Relaxed structures from a DFT study of amorphous Sc20Al80; melt-quenched

They can include metastable forms, forms that only their symmetry keeps from distorting, and reference structures, such as a clean host or a free molecule. Many lattices were held, and may come from another functional. Learned potentials proposed many of the starting structures, and made any amorphous part.

A cell of the glass (112 Al and 28 Sc atoms), relaxed in PBEsol with its volume free:
140
Lattice="13.5603 0 0 0 13.5603 0 0 0 13.5603" pbc="T T T"
Al 12.64 11.905 0.028
Al 10.018 12.973 0.001
Al 4.105 3.589 0.118
Al 11.072 4.903 0.126
Al 8.077 8.296 0.145
Al 4.16 12.255 0.093
Al 1.546 2.678 0.324
Al 2.008 5.494 0.427
Al 13.051 6.825 0.387
Al 3.985 7.47 0.441
Al 5.663 1.092 0.458
Al 6.804 3.501 0.517
Sc 12.474 1.468 0.645
Al 9.559 2.732 0.734
Al 1.608 8.413 0.93
Sc 10.69 9.629 0.884
Sc 8.517 5.632 1.443
Al 2.208 11.034 1.462
Al 13.284 4.395 1.669
Al 8.604 11.492 1.813
Al 7.983 0.737 1.936
Sc 3.114 0.795 1.948
Al 5.238 5.257 1.918
Al 6.222 7.729 1.923
Al 13.264 10.057 2.05
Al 0.43 12.975 2.222
Al 11.091 6.806 2.363
Al 11.345 12.108 2.441
Al 4.654 9.84 2.467
Al 10.462 1.07 2.553
Al 3.077 3.736 2.734
Sc 5.971 12.6 2.69
Al 5.428 2.341 2.772
Al 10.781 3.977 2.791
Al 2.853 6.532 2.819
Al 0.716 2.186 2.924
Al 0.168 7.117 2.887
Al 8.75 8.08 2.856
Al 7.981 3.436 3.051
Al 7.213 10.136 3.629
Al 10.109 10.143 3.712
Al 3.401 11.863 3.669
Sc 2 9.189 3.895
Al 0.993 4.904 4.134
Al 6.59 5.842 4.068
Al 9.211 5.621 4.279
Sc 12.46 0.38 4.356
Al 4.6 7.728 4.41
Al 0.243 11.371 4.391
Al 12.413 8.91 4.484
Sc 9.177 12.862 4.544
Al 1.701 0.13 4.564
Al 4.39 0.68 4.705
Al 7.161 1.487 4.662
Al 12.54 3.208 4.727
Al 11.867 5.795 4.829
Al 9.909 2.238 4.876
Al 4.79 4.032 5.076
Sc 2.285 2.744 5.416
Al 9.992 7.972 5.394
Al 7.248 8.09 5.464
Al 0.749 7.264 5.614
Sc 5.163 10.314 5.554
Al 11.452 11.489 5.732
Al 7.386 3.926 5.874
Al 2.475 11.277 6.049
Al 6.613 12.872 6.015
Al 8.712 10.329 6.052
Al 2.798 5.61 6.23
Al 3.025 8.618 6.717
Al 11.075 0.403 6.81
Al 13.383 1.806 6.769
Al 0.136 12.697 6.773
Sc 5.522 6.341 6.865
Sc 0.131 9.804 6.945
Sc 0.036 4.712 6.962
Al 2.734 0.44 7.079
Sc 5.44 1.899 7.121
Al 11.964 7.253 7.092
Al 11.017 3.297 7.203
Sc 9.217 5.76 7.171
Sc 8.586 1.676 7.317
Al 10.86 9.543 7.483
Al 9.149 12.394 7.673
Al 6.872 10.778 7.874
Al 4.62 12.195 7.878
Al 0.743 7.257 8.246
Al 7.453 8.061 8.228
Al 1.651 2.568 8.386
Al 6.984 4.049 8.494
Sc 3.914 4.087 8.563
Al 3.304 6.863 8.773
Sc 1.934 11.755 8.793
Al 11.72 11.751 8.757
Al 6.825 13.51 8.76
Al 13.428 0.388 9.22
Sc 4.851 9.408 9.174
Al 10.675 1.39 9.343
Al 12.406 5.829 9.329
Al 10.11 7.44 9.29
Al 4.051 1.063 9.518
Al 12.778 3.132 9.498
Al 1.956 9.1 9.532
Sc 9.073 10.146 9.535
Al 1.419 5.046 9.631
Sc 10.11 4.259 9.785
Sc 12.535 9.041 9.829
Al 5.505 6.278 9.861
Al 7.998 2.068 10.059
Al 7.992 5.945 10.058
Al 6.674 11.241 10.597
Sc 8.951 12.982 10.678
Al 4.134 11.765 10.82
Al 1.979 13.468 10.849
Al 13.544 11.582 10.921
Al 2.531 2.995 10.954
Al 7.177 8.39 11.043
Sc 5.553 3.194 11.216
Al 5.984 0.257 11.295
Al 3.969 8.019 11.419
Al 11.688 0.097 11.537
Al 11.007 11.105 11.516
Al 3.466 5.396 11.553
Al 11.84 6.736 11.626
Al 1.167 7.281 11.573
Al 0.221 1.749 11.66
Al 10.194 8.69 11.692
Al 11.014 2.71 11.949
Al 8.365 3.974 12.041
Sc 0 4.527 12.169
Sc 2.166 10.238 12.19
Al 9.253 6.372 12.34
Al 3.577 1.19 12.522
Al 8.532 10.586 12.478
Al 8.065 1.322 12.625
Al 12.962 9.321 12.716
Sc 6.193 6.12 12.752
Sc 5.562 9.793 13.103
Al 6.971 12.425 13.417
Al 1.406 13.258 13.372

A cell of the glass (112 Al and 28 Sc atoms), relaxed in PBEsol with its volume free:
140
Lattice="13.561 0 0 0 13.561 0 0 0 13.561" pbc="T T T"
Al 8.622 1.593 0.167
Sc 11.571 5.445 0.533
Al 6.114 10.359 0.52
Al 4.29 13.241 0.686
Al 2.044 6.117 0.818
Al 2.324 1.437 0.874
Sc 4.096 8.286 0.912
Sc 13.045 8.398 0.938
Sc 10.351 12.906 0.911
Al 13.062 11.553 1.111
Al 5.704 5.667 1.171
Al 1.859 10.181 1.199
Sc 13.1 1.073 1.308
Al 6.489 2.93 1.342
Al 10.11 7.788 1.346
Al 10.77 2.806 1.417
Al 1.031 3.785 1.357
Al 8.616 10.628 1.571
Sc 7.004 13.205 1.597
Sc 8.649 4.783 1.715
Sc 7.171 7.955 2.108
Al 3.883 3.941 2.296
Al 11.078 10.248 2.405
Al 4.175 11.071 2.364
Al 13.402 6.155 2.711
Al 1.835 8.002 2.823
Sc 1.652 12.614 2.83
Al 8.478 1.822 2.872
Al 4.239 6.477 3.211
Al 12.933 3.267 3.273
Al 0.035 10.048 3.269
Al 4.327 0.018 3.365
Al 11.005 5.14 3.405
Al 12.225 12.529 3.395
Al 6.833 10.967 3.461
Al 11.027 1.234 3.576
Al 6.561 4.915 3.625
Al 9.376 12.572 3.558
Al 5.422 2.319 3.688
Sc 2.288 2.113 3.806
Al 1.904 5.032 3.784
Al 4.929 8.973 3.795
Al 9.009 9.453 4.043
Sc 11.542 7.939 4.108
Al 8.76 6.654 4.225
Al 6.868 0.072 4.497
Al 2.505 10.213 4.517
Al 9.005 3.899 4.608
Al 0.011 0.884 4.814
Sc 4.199 4.381 5.347
Al 11.176 10.547 5.291
Al 6.014 6.923 5.443
Al 0.252 11.749 5.442
Sc 2.59 7.298 5.467
Sc 4.909 11.654 5.474
Al 2.52 13.226 5.549
Al 9.021 1.236 5.631
Al 11.37 3.072 5.638
Al 0.496 3.613 5.631
Al 13.34 6.271 5.567
Al 0.283 9.074 5.704
Al 6.871 3.135 5.791
Al 6.822 9.556 5.759
Sc 8.513 11.729 6
Al 10.564 5.884 6.099
Sc 4.893 1.222 6.269
Sc 11.407 13.3 6.314
Al 4.392 9.008 6.42
Sc 9.1 8.288 6.671
Al 2.258 2.183 6.869
Al 11.842 8.222 7.241
Al 1.672 5.305 7.347
Sc 7.759 5.424 7.496
Sc 2.256 10.542 7.472
Al 13.07 2.074 7.641
Al 4.296 6.205 7.577
Al 0.745 13.255 7.65
Al 6.579 12.948 7.675
Al 12.274 4.738 7.786
Al 1.038 7.872 7.878
Al 10.474 10.673 7.909
Al 13.074 10.879 7.95
Al 10.379 1.941 7.967
Al 5.401 3.735 8.033
Al 7.613 1.966 8.067
Al 3.649 12.877 8.058
Al 6.547 7.989 8.232
Al 5.254 10.639 8.205
Al 7.855 10.347 8.363
Al 9.307 13.14 8.359
Al 3.93 1.689 8.923
Al 10.29 6.722 8.883
Al 3.892 8.465 8.986
Al 2.923 4.036 9.248
Al 9.735 4.103 9.297
Al 12.022 13.423 9.316
Al 1.339 1.648 9.644
Al 12.853 7.33 9.741
Al 0.275 4.319 9.9
Al 7.271 3.845 10.037
Al 6.088 0.887 10.072
Sc 5.451 6.076 10.145
Al 1.463 9.387 10.12
Al 11.808 2.541 10.22
Sc 2.148 6.514 10.181
Al 3.672 11.129 10.195
Al 7.628 12.288 10.24
Al 11.957 10.302 10.293
Sc 1.01 12.217 10.347
Al 8.17 7.295 10.428
Al 9.337 9.909 10.561
Sc 8.921 1.465 10.665
Sc 6.359 9.749 10.869
Al 4.792 3.271 10.987
Al 11.369 5.232 11.045
Al 10.195 12.495 11.172
Sc 3.488 0.65 11.616
Al 4.053 8.237 11.557
Sc 11.077 7.918 11.85
Al 0.62 1.159 12.12
Sc 1.999 3.739 12.128
Al 5.66 12.321 12.068
Al 0.076 6.149 12.252
Al 0.063 10.176 12.341
Al 12.539 12.637 12.36
Al 9.637 3.738 12.467
Al 11.115 1.306 12.553
Al 6.881 4.534 12.592
Al 4.035 5.706 12.609
Al 1.728 8.195 12.635
Al 6.265 1.311 12.672
Al 12.766 3.384 12.667
Al 6.342 7.376 12.748
Al 3.662 10.688 12.785
Al 8.169 11.833 12.802
Al 8.981 6.321 12.915
Al 8.461 8.99 12.951
Al 10.902 10.385 13.167
Al 1.662 12.563 13.332
Al 4.297 2.902 13.486

A cell of the glass (112 Al and 28 Sc atoms), relaxed in PBEsol with its volume free:
140
Lattice="13.5753 0 0 0 13.5753 0 0 0 13.5753" pbc="T T T"
Al 0.648 5.381 0.055
Al 9.574 6.463 0.215
Sc 10.235 2.768 0.286
Al 11.737 0.351 0.389
Al 2.324 9.819 0.414
Al 12.372 7.289 0.595
Al 7.052 4.787 0.881
Al 4.432 5.756 1.202
Al 2.053 7.171 1.151
Al 6.641 7.387 1.302
Al 13.331 10.093 1.265
Al 4.964 10.582 1.345
Al 1.568 0.91 1.398
Al 9.056 8.801 1.381
Al 12.128 4.499 1.612
Al 9.387 0.152 1.767
Al 7.926 2.504 1.957
Al 7.687 11.228 2.038
Al 1.356 3.707 2.064
Sc 10.776 11.114 2.121
Al 6.669 0.242 2.182
Sc 4.998 3.006 2.204
Al 13.213 12.769 2.233
Al 4.066 0.125 2.256
Al 12.774 1.918 2.404
Al 2.148 11.686 2.377
Al 10.817 6.813 2.694
Sc 4.041 8.3 2.749
Al 9.037 4.823 2.75
Al 1.346 8.993 3.106
Al 10.301 2.423 3.221
Sc 0.21 6.264 3.268
Al 12.346 8.853 3.43
Al 6.86 8.916 3.483
Al 3.05 5.365 3.713
Al 2.811 2.046 3.841
Sc 6.149 5.915 3.861
Al 9.464 8.906 4.02
Sc 5.592 11.497 3.956
Al 11.281 13.257 4.092
Al 6.998 3.235 4.34
Al 11.52 4.581 4.294
Al 0.071 11.237 4.308
Al 8.849 11.821 4.349
Al 8.398 0.945 4.383
Al 0.438 3.529 4.439
Al 5.357 1.035 4.545
Al 3.198 12.884 4.584
Sc 0.577 0.515 4.676
Al 2.937 10.207 4.83
Al 9.329 6.257 4.969
Al 11.207 10.572 5.059
Al 2.484 7.578 5.216
Al 4.475 3.71 5.297
Al 5.019 8.657 5.413
Al 12.12 6.825 5.513
Al 11.789 1.88 5.553
Sc 9.399 3.443 5.88
Al 7.454 10.16 6.016
Al 6.934 12.933 6.063
Al 7.366 7.448 6.265
Sc 0.103 9.108 6.26
Sc 0.969 5.605 6.496
Al 1.61 11.86 6.453
Al 9.728 0.271 6.644
Sc 3.221 1.202 6.633
Al 6.961 4.77 6.591
Al 10.314 8.388 6.572
Al 4.796 11.355 6.685
Al 0.65 2.576 6.781
Al 7.261 1.885 6.94
Sc 12.303 12.399 6.935
Al 11.88 4.276 7.017
Sc 4.505 6.198 7.072
Al 9.735 11.14 7.162
Al 9.448 5.808 7.747
Sc 2.991 9.204 7.794
Al 2.718 3.861 7.896
Al 5.837 8.869 7.91
Al 5.145 3.11 7.957
Al 0.942 0.305 8.099
Al 5.412 0.297 8.29
Al 12.246 6.693 8.298
Al 12.03 1.567 8.373
Al 7.429 11.882 8.387
Al 9.457 2.134 8.494
Al 11.766 9.668 8.53
Al 3.167 12.28 8.626
Al 0.711 10.832 8.696
Sc 8.69 8.99 8.756
Al 0.19 4.136 8.881
Al 6.753 6.656 8.954
Al 2.283 6.235 9.091
Sc 7.506 3.95 9.392
Al 3.067 1.506 9.46
Al 0.566 8.263 9.452
Al 5.134 10.822 9.505
Sc 10.028 12.95 9.456
Sc 11.071 4.275 9.866
Al 12.764 12.791 9.855
Al 4.669 4.999 9.96
Al 7.454 0.668 10.056
Al 4.318 7.757 10.05
Al 9.05 6.358 10.343
Al 0.375 1.807 10.365
Al 5.374 2.338 10.627
Al 6.616 8.896 10.68
Al 10.383 10.278 10.651
Al 1.685 12.789 10.675
Al 2.217 3.728 10.844
Al 9.271 2.351 11.044
Al 0.141 5.703 10.984
Sc 11.604 7.658 11.042
Sc 2.556 10.089 11
Sc 7.732 11.454 11.072
Sc 4.641 13.259 11.075
Al 13.159 10.26 11.182
Al 11.603 1.273 11.408
Al 8.946 8.506 11.91
Sc 6.418 6.46 11.99
Sc 3.009 6.105 12.108
Al 11.369 12.162 12.093
Al 8.62 4.553 12.177
Al 5.071 10.759 12.176
Al 2.225 1.148 12.285
Al 9.177 0.134 12.415
Al 0.725 8.099 12.385
Al 11.548 5.054 12.584
Al 5.124 4.085 12.677
Sc 7.14 2.068 12.891
Sc 13.504 2.695 13.144
Sc 0.502 12.272 13.145
Al 11.277 9.555 13.213
Al 4.474 8.326 13.257
Al 6.976 9.501 13.335
Al 6.568 12.72 13.31
Al 9.127 11.156 13.422
Al 4.579 1.318 13.455
Al 3.344 12.384 13.479
Al 2.789 3.459 13.571
